Relaxed structures from a DFT study of AlMe2Cl adsorbed on amorphous Ta2O5 with 4.7 OH per nm²

They can include metastable forms and reference structures, such as a clean host or a free molecule. Learned potentials proposed many of the starting structures, and made any amorphous part.

A slab (AlC2ClH18O66Ta24), relaxed in r2SCAN+rVV10 with the first 49 atoms held:
112
Lattice="11.1278 0 0 -0.443 11.4116 0 0 0 33" pbc="T T F"
H 3.724 9.519 5
H 2.882 7.387 5.176
O 2.842 9.295 5.318
O 2.924 6.495 5.567
H 0.595 9.244 5.573
H 1.855 0.684 6.546
O 0.745 9.534 6.479
H 6.773 5.905 6.679
O 9.882 7.999 6.74
O 7.698 6.181 6.752
O 4.599 10.291 6.785
O 2.536 0.328 7.125
O 4.84 5.154 7.054
Ta 2.679 9.712 7.248
Ta 3.183 6.081 7.387
O 7.596 0.341 7.471
O 9.711 10.951 7.577
H 5.228 4.593 7.747
O 1.61 5.16 7.701
O 10.525 2.332 7.774
O 10.202 5.142 7.752
Ta 9.133 6.652 7.841
O 3.209 7.957 7.753
Ta 5.841 0.005 8.033
O 1.934 2.64 7.963
Ta 10.502 9.309 8.037
O 4.866 1.625 8.154
Ta 9.224 1.087 8.33
Ta 0.371 3.85 8.551
O 7.918 2.576 8.663
O 1.227 9.525 8.707
Ta 3.028 1.444 8.814
O 8.508 8.423 8.819
O 3.427 10.754 8.916
O -0.254 7.551 9.128
O 3.652 5.793 9.381
O 8.093 5.995 9.474
O 5.946 4.169 9.618
O 5.814 10.594 9.649
Ta 7.89 4.029 9.814
O 9.86 3.814 9.904
O 9.649 0.663 10.041
O 5.704 8.032 9.97
O 10.435 9.963 10.014
O 1.763 1.004 10.234
O 3.557 2.826 10.165
O 1.224 3.877 10.188
Ta 7.494 7.897 10.373
O 2.809 8.551 10.393
Ta 4.331 4.609 10.547
Ta 0.818 8.457 10.539
Ta 4.356 9.549 10.651
Ta 0.238 0.01 11.213
O 1.298 6.749 11.426
O -0.066 2.039 11.537
O 7.747 9.391 11.476
O 8.007 3.532 11.594
O 3.723 11.154 11.635
Ta 1.954 2.698 11.704
O 1.007 9.987 11.701
O 10.305 8.084 11.78
O 2.923 4.599 11.928
O 5.386 5.477 11.908
Ta 10.036 3.594 11.979
O 10.003 5.44 11.966
O 7.736 6.826 12.003
O 4.788 8.916 12.36
O 1.61 0.873 12.684
O 3.567 2.296 12.685
O 9.751 11.097 12.704
O 0.789 3.906 12.832
Ta 1.716 5.812 12.972
Ta 9.684 6.987 13.112
Ta 3.436 0.421 13.219
Ta 8.255 10.136 13.175
O 6.809 11.311 13.232
Ta 6.527 5.934 13.325
O 2.995 7.086 13.483
O 9.405 3.193 13.765
O 0.18 6.528 13.98
O 8.705 8.451 13.986
O 2.933 10.048 14.049
O 8.371 5.675 14.139
Ta 4.036 8.535 14.184
O 6.309 4.311 14.339
O 5.663 7.186 14.277
O 4.972 0.787 14.391
H 3.601 4.781 14.519
O 2.646 4.72 14.652
Ta 8.059 3.784 14.928
O 5.546 9.674 15.03
Ta 6.626 0.337 15.072
O 8.095 10.75 15.18
O 7.435 2.029 15.275
Cl 2.231 1.408 15.522
H 6.098 9.098 15.571
H -0.08 3.843 15.705
H 8.498 10.305 15.929
O 3.573 8.004 15.969
Al 2.354 3.609 16.081
H 3.308 7.141 16.294
C 0.508 4.016 16.613
H 4.832 3.41 16.657
O 8.563 4.287 16.652
O 6.351 0.087 16.944
H 9.49 4.303 16.95
H 0.381 5.057 16.925
C 3.954 3.791 17.19
H 0.156 3.344 17.4
H 5.363 10.857 17.403
H 4.179 4.823 17.481
H 3.88 3.21 18.114

A slab (AlC2ClH18O66Ta24), relaxed in r2SCAN+rVV10 with the first 49 atoms held:
112
Lattice="11.1278 0 0 -0.443 11.4116 0 0 0 33" pbc="T T F"
H 3.724 9.519 5
H 2.882 7.387 5.176
O 2.842 9.295 5.318
O 2.924 6.495 5.567
H 0.595 9.244 5.573
H 1.855 0.684 6.546
O 0.745 9.534 6.479
H 6.773 5.905 6.679
O 9.882 7.999 6.74
O 7.698 6.181 6.752
O 4.599 10.291 6.785
O 2.536 0.328 7.125
O 4.84 5.154 7.054
Ta 2.679 9.712 7.248
Ta 3.183 6.081 7.387
O 7.596 0.341 7.471
O 9.711 10.951 7.577
H 5.228 4.593 7.747
O 1.61 5.16 7.701
O 10.525 2.332 7.774
O 10.202 5.142 7.752
Ta 9.133 6.652 7.841
O 3.209 7.957 7.753
Ta 5.841 0.005 8.033
O 1.934 2.64 7.963
Ta 10.502 9.309 8.037
O 4.866 1.625 8.154
Ta 9.224 1.087 8.33
Ta 0.371 3.85 8.551
O 7.918 2.576 8.663
O 1.227 9.525 8.707
Ta 3.028 1.444 8.814
O 8.508 8.423 8.819
O 3.427 10.754 8.916
O -0.254 7.551 9.128
O 3.652 5.793 9.381
O 8.093 5.995 9.474
O 5.946 4.169 9.618
O 5.814 10.594 9.649
Ta 7.89 4.029 9.814
O 9.86 3.814 9.904
O 9.649 0.663 10.041
O 5.704 8.032 9.97
O 10.435 9.963 10.014
O 1.763 1.004 10.234
O 3.557 2.826 10.165
O 1.224 3.877 10.188
Ta 7.494 7.897 10.373
O 2.809 8.551 10.393
Ta 4.325 4.61 10.552
Ta 0.797 8.426 10.554
Ta 4.366 9.529 10.57
Ta -0.222 11.405 11.23
O 1.239 6.764 11.425
O 7.701 9.394 11.479
O 3.769 11.17 11.524
O -0.041 2.032 11.56
O 8.005 3.512 11.588
Ta 1.954 2.71 11.715
O 10.214 8.08 11.719
O 0.988 9.984 11.721
O 5.38 5.498 11.878
Ta 10.03 3.584 11.99
O 2.922 4.586 11.958
O 9.977 5.419 11.99
O 7.705 6.811 11.989
O 4.873 9.002 12.323
O 3.579 2.256 12.652
O 9.674 11.107 12.689
O 1.616 0.868 12.779
O 0.8 3.915 12.857
Ta 1.726 5.817 13.024
Ta 3.463 0.357 13.093
Ta 9.643 7.004 13.092
O 3.065 7.144 13.235
Ta 8.175 10.145 13.189
Ta 6.505 5.922 13.318
O 6.658 11.253 13.265
O 9.397 3.154 13.758
O 0.143 6.637 13.924
O 2.879 10 13.942
Ta 4.064 8.536 14.014
O 8.662 8.47 13.965
O 8.339 5.659 14.144
O 5.666 7.214 14.234
O 6.291 4.27 14.278
O 4.771 0.752 14.488
O 2.375 5.339 14.842
Ta 8.009 3.736 14.891
Ta 6.492 0.295 15.103
O 5.363 9.662 15.122
O 7.332 1.998 15.21
O 7.973 10.719 15.191
H 1.909 4.726 15.419
H 3.06 6.794 15.614
O 3.423 7.702 15.789
H 5.738 9.157 15.884
H 8.292 10.197 15.933
O 8.608 4.179 16.605
O 6.346 0.08 16.968
H 3.21 10.591 17.079
H 8.383 4.867 17.236
Al 3.636 8.097 17.584
H 5.788 10.73 17.552
Cl 5.899 8.273 17.732
H 1.805 9.859 17.837
C 2.899 9.886 17.857
H 3.578 5.602 18.202
H 1.981 6.317 18.406
C 3.052 6.5 18.543
H 3.185 10.325 18.817
H 3.221 6.575 19.62

A slab (AlC2ClH18O66Ta24), relaxed in r2SCAN+rVV10 with the first 49 atoms held:
112
Lattice="11.1278 0 0 -0.443 11.4116 0 0 0 33" pbc="T T F"
H 3.724 9.519 5
H 2.882 7.387 5.176
O 2.842 9.295 5.318
O 2.924 6.495 5.567
H 0.595 9.244 5.573
H 1.855 0.684 6.546
O 0.745 9.534 6.479
H 6.773 5.905 6.679
O 9.882 7.999 6.74
O 7.698 6.181 6.752
O 4.599 10.291 6.785
O 2.536 0.328 7.125
O 4.84 5.154 7.054
Ta 2.679 9.712 7.248
Ta 3.183 6.081 7.387
O 7.596 0.341 7.471
O 9.711 10.951 7.577
H 5.228 4.593 7.747
O 1.61 5.16 7.701
O 10.525 2.332 7.774
O 10.202 5.142 7.752
Ta 9.133 6.652 7.841
O 3.209 7.957 7.753
Ta 5.841 0.005 8.033
O 1.934 2.64 7.963
Ta 10.502 9.309 8.037
O 4.866 1.625 8.154
Ta 9.224 1.087 8.33
Ta 0.371 3.85 8.551
O 7.918 2.576 8.663
O 1.227 9.525 8.707
Ta 3.028 1.444 8.814
O 8.508 8.423 8.819
O 3.427 10.754 8.916
O -0.254 7.551 9.128
O 3.652 5.793 9.381
O 8.093 5.995 9.474
O 5.946 4.169 9.618
O 5.814 10.594 9.649
Ta 7.89 4.029 9.814
O 9.86 3.814 9.904
O 9.649 0.663 10.041
O 5.704 8.032 9.97
O 10.435 9.963 10.014
O 1.763 1.004 10.234
O 3.557 2.826 10.165
O 1.224 3.877 10.188
Ta 7.494 7.897 10.373
O 2.809 8.551 10.393
Ta 4.325 4.609 10.551
Ta 0.797 8.425 10.554
Ta 4.366 9.529 10.57
Ta -0.22 11.405 11.23
O 1.24 6.763 11.423
O 7.701 9.394 11.48
O 3.768 11.173 11.522
O -0.041 2.033 11.562
O 8.004 3.513 11.589
Ta 1.954 2.712 11.716
O 10.216 8.079 11.72
O 0.989 9.984 11.72
O 5.381 5.497 11.877
Ta 10.028 3.583 11.993
O 2.922 4.588 11.958
O 9.979 5.419 11.99
O 7.707 6.81 11.987
O 4.869 9.006 12.323
O 3.579 2.259 12.655
O 9.677 11.106 12.69
O 1.618 0.869 12.779
O 0.8 3.915 12.858
Ta 1.725 5.818 13.024
Ta 3.466 0.361 13.093
Ta 9.644 7.003 13.092
O 3.054 7.155 13.24
Ta 8.177 10.147 13.188
Ta 6.507 5.923 13.315
O 6.666 11.262 13.265
O 9.396 3.157 13.761
O 0.144 6.635 13.925
Ta 4.062 8.541 14.017
O 8.664 8.471 13.964
O 2.88 10.007 13.952
O 8.339 5.66 14.143
O 5.67 7.224 14.217
O 6.289 4.272 14.281
O 4.778 0.754 14.486
O 2.386 5.337 14.837
Ta 8.006 3.74 14.894
Ta 6.496 0.296 15.104
O 5.364 9.665 15.121
O 7.338 1.998 15.22
O 7.969 10.708 15.194
H 1.936 4.712 15.414
H 3.082 6.782 15.605
O 3.46 7.681 15.795
H 5.793 9.136 15.838
H 8.273 10.17 15.931
O 8.592 4.198 16.61
O 6.347 0.08 16.971
H 8.37 4.918 17.206
H 3.33 10.45 17.303
Al 3.84 7.936 17.59
Cl 6.106 8.116 17.578
H 5.771 10.736 17.556
H 3.818 5.398 17.985
C 3.137 9.695 18.072
H 2.05 9.655 18.201
H 2.255 6.091 18.411
C 3.337 6.261 18.457
H 3.547 10.082 19.011
H 3.612 6.235 19.515

A slab (H12O66Ta24), relaxed in r2SCAN+rVV10 with the first 49 atoms held:
102
Lattice="11.1278 0 0 -0.443 11.4116 0 0 0 29" pbc="T T F"
H 3.724 9.519 5
H 2.882 7.387 5.176
O 2.842 9.295 5.318
O 2.924 6.495 5.567
H 0.595 9.244 5.573
H 1.855 0.684 6.546
O 0.745 9.534 6.479
H 6.773 5.905 6.679
O 9.882 7.999 6.74
O 7.698 6.181 6.752
O 4.599 10.291 6.785
O 2.536 0.328 7.125
O 4.84 5.154 7.054
Ta 2.679 9.712 7.248
Ta 3.183 6.081 7.387
O 7.596 0.341 7.471
O 9.711 10.951 7.577
H 5.228 4.593 7.747
O 1.61 5.16 7.701
O 10.525 2.332 7.774
O 10.202 5.142 7.752
Ta 9.133 6.652 7.841
O 3.209 7.957 7.753
Ta 5.841 0.005 8.033
O 1.934 2.64 7.963
Ta 10.502 9.309 8.037
O 4.866 1.625 8.154
Ta 9.224 1.087 8.33
Ta 0.371 3.85 8.551
O 7.918 2.576 8.663
O 1.227 9.525 8.707
Ta 3.028 1.444 8.814
O 8.508 8.423 8.819
O 3.427 10.754 8.916
O -0.254 7.551 9.128
O 3.652 5.793 9.381
O 8.093 5.995 9.474
O 5.946 4.169 9.618
O 5.814 10.594 9.649
Ta 7.89 4.029 9.814
O 9.86 3.814 9.904
O 9.649 0.663 10.041
O 5.704 8.032 9.97
O 10.435 9.963 10.014
O 1.763 1.004 10.234
O 3.557 2.826 10.165
O 1.224 3.877 10.188
Ta 7.494 7.897 10.373
O 2.809 8.551 10.393
Ta 0.818 8.414 10.546
Ta 4.325 4.611 10.551
Ta 4.375 9.521 10.608
Ta -0.2 11.397 11.215
O 1.226 6.729 11.373
O 7.716 9.406 11.467
O 3.768 11.225 11.507
O -0.048 2.024 11.562
O 8.004 3.508 11.583
Ta 1.942 2.721 11.715
O 10.234 8.099 11.744
O 1.003 9.98 11.717
O 2.917 4.61 11.947
O 5.379 5.505 11.893
Ta 10.04 3.592 11.97
O 9.944 5.437 11.995
O 7.703 6.834 12.007
O 4.827 9.024 12.341
O 3.555 2.316 12.715
O 9.713 11.103 12.696
O 1.635 0.875 12.758
O 0.775 3.93 12.813
Ta 1.74 5.848 13.021
Ta 3.485 0.393 13.08
Ta 9.66 7.013 13.094
O 2.977 7.271 13.194
Ta 8.205 10.158 13.163
O 6.724 11.317 13.249
Ta 6.487 5.962 13.329
O 9.387 3.187 13.746
O 0.164 6.623 13.944
O 8.661 8.484 13.973
O 2.895 10.11 14.033
Ta 3.979 8.56 14.133
O 8.334 5.696 14.171
O 5.628 7.249 14.247
O 6.285 4.311 14.294
O 4.848 0.81 14.455
O 2.472 5.176 14.713
H 3.044 4.414 14.832
Ta 8.03 3.781 14.888
Ta 6.541 0.354 15.075
O 5.432 9.706 15.112
O 8.011 10.76 15.177
O 7.372 2.05 15.275
H 6.087 9.104 15.484
H 3.056 6.896 15.806
O 3.374 7.813 15.778
H 8.423 10.334 15.933
O 8.598 4.249 16.621
H 9.102 5.021 16.886
O 6.34 0.147 16.967
H 5.469 10.837 17.43
